Relaxed structures: Fm-3m SrO(100) on Pm-3m Sr3BiN(100)

4 cells of SrO(100) on 2 of Sr3BiN(100), with [001] along [001]; the film is strained by +1.2% and +1.2% in the plane and −0.4% along its normal. The learned potential PET-MAD placed the film on the substrate, for up to three pairs of terminations. DFT then relaxed up to 6 Å on each side of the interface, with the rest of the substrate held and the rest of the film rigid, and the same atoms of each slab alone.

The interface (10 Bi, 10 N, 28 O and 58 Sr atoms), relaxed in r2SCAN+rVV10:
106
Lattice="0 5.2091 0 -10.4183 0 0 0 0 57.6" pbc="T T F"
Sr -3.163 0.001 6.991
N -2.515 2.593 7.08
Sr -0.294 2.605 7.11
Bi -10.411 5.207 9.436
Sr -2.956 2.603 9.517
Sr -7.599 2.603 9.601
Bi -5.247 5.207 9.762
Sr -0.031 2.604 12.022
Sr -7.842 0 12.129
Sr -2.582 0 12.12
N -7.813 2.603 12.056
N -2.599 2.602 12.191
Sr -5.191 2.604 12.251
Bi -5.209 0 14.739
Bi 0 0 14.739
Sr -7.814 2.605 14.739
Sr -2.605 2.605 14.739
Sr -7.814 0 17.344
Sr -2.605 0 17.344
N -7.814 2.605 17.344
Sr -5.209 2.605 17.344
N -2.605 2.605 17.344
Sr 0 2.605 17.344
Bi -5.209 0 19.948
Bi 0 0 19.948
Sr -7.814 2.605 19.948
Sr -2.605 2.605 19.948
Sr -7.814 0 22.553
Sr -2.605 0 22.553
N -7.814 2.605 22.553
Sr -5.209 2.605 22.553
N -2.605 2.605 22.553
Sr 0 2.605 22.553
Bi -5.209 0 25.158
Bi 0 0 25.158
Sr -7.814 2.605 25.158
Sr -2.605 2.605 25.158
Sr -10.409 2.606 27.64
N -7.809 2.606 27.721
Sr -7.799 0.001 27.764
Sr -2.623 0.001 27.759
N -2.594 2.606 27.819
Sr -5.241 2.606 27.884
Bi -0.064 0.002 30.187
Sr -8.18 2.607 30.334
Sr -2.39 2.606 30.263
Bi -5.135 0.003 30.435
Sr -8.075 0.004 32.71
N -7.593 2.607 32.72
Sr -5.34 2.608 32.692
O -8.051 0.005 35.203
Sr -8.103 2.61 35.162
O -5.22 2.611 35.207
Sr -5.301 0.007 35.342
Sr -0.282 0.007 35.279
O -2.796 0.007 35.425
Sr -2.694 2.612 35.361
O -0.23 2.61 35.433
Sr -8.005 0.007 37.783
O -5.397 0.007 37.776
O -0.169 0.007 37.801
O -7.95 2.611 37.84
Sr -5.4 2.612 37.811
O -2.786 2.612 37.841
Sr -2.761 0.007 37.874
Sr -0.137 2.612 37.854
O -7.984 0.007 40.386
Sr -5.379 0.007 40.386
O -2.775 0.007 40.386
Sr -0.17 0.007 40.386
Sr -7.984 2.612 40.386
O -5.379 2.612 40.386
Sr -2.775 2.612 40.386
O -0.17 2.612 40.386
Sr -7.984 0.007 42.951
O -5.379 0.007 42.951
Sr -2.775 0.007 42.951
O -0.17 0.007 42.951
O -7.984 2.612 42.951
Sr -5.379 2.612 42.951
O -2.775 2.612 42.951
Sr -0.17 2.612 42.951
O -7.984 0.007 45.516
Sr -5.379 0.007 45.516
O -2.775 0.007 45.516
Sr -0.17 0.007 45.516
Sr -7.984 2.612 45.516
O -5.379 2.612 45.516
Sr -2.775 2.612 45.516
O -0.17 2.612 45.516
Sr -7.982 0.008 48.082
O -5.382 0.005 48.083
Sr -2.773 0.008 48.082
O -0.173 0.005 48.083
O -7.987 2.609 48.083
Sr -5.378 2.613 48.082
O -2.778 2.609 48.083
Sr -0.169 2.613 48.082
O -5.381 2.603 50.549
O -0.172 2.603 50.549
O -7.986 5.207 50.549
O -2.776 5.207 50.549
Sr -5.381 0.005 50.612
Sr -0.172 0.005 50.612
Sr -7.985 2.61 50.612
Sr -2.776 2.61 50.612

The strained slab of Fm-3m SrO(100) alone (28 O and 28 Sr atoms), relaxed in r2SCAN+rVV10:
56
Lattice="0 5.2091 0 -10.4183 0 0 0 0 28.8" pbc="T T F"
O -7.984 0.007 6.806
Sr -5.38 0.01 6.751
O -2.775 0.007 6.806
Sr -0.171 0.01 6.751
Sr -7.984 2.615 6.751
O -5.38 2.612 6.806
Sr -2.775 2.615 6.751
O -0.171 2.612 6.806
Sr -7.984 0.011 9.28
O -5.38 0.01 9.254
Sr -2.775 0.011 9.28
O -0.171 0.01 9.254
O -7.984 2.615 9.254
Sr -5.38 2.615 9.28
O -2.775 2.615 9.254
Sr -0.171 2.615 9.28
O -7.984 0.011 11.835
Sr -5.379 0.011 11.835
O -2.774 0.011 11.835
Sr -0.17 0.011 11.835
Sr -7.984 2.616 11.835
O -5.379 2.616 11.835
Sr -2.774 2.616 11.835
O -0.17 2.616 11.835
Sr -7.984 0.011 14.4
O -5.379 0.011 14.4
Sr -2.774 0.011 14.4
O -0.17 0.011 14.4
O -7.984 2.616 14.4
Sr -5.379 2.616 14.4
O -2.774 2.616 14.4
Sr -0.17 2.616 14.4
O -7.984 0.011 16.965
Sr -5.379 0.011 16.965
O -2.774 0.011 16.965
Sr -0.17 0.011 16.965
Sr -7.984 2.616 16.965
O -5.379 2.616 16.965
Sr -2.774 2.616 16.965
O -0.17 2.616 16.965
Sr -7.982 0.013 19.531
O -5.382 0.009 19.532
Sr -2.773 0.013 19.531
O -0.173 0.009 19.532
O -7.987 2.614 19.532
Sr -5.378 2.617 19.531
O -2.777 2.614 19.532
Sr -0.169 2.617 19.531
O -7.985 0.002 21.998
O -2.776 0.002 21.998
O -5.381 2.607 21.998
O -0.172 2.607 21.998
Sr -5.38 0.009 22.061
Sr -0.171 0.009 22.061
Sr -7.985 2.614 22.061
Sr -2.776 2.614 22.061
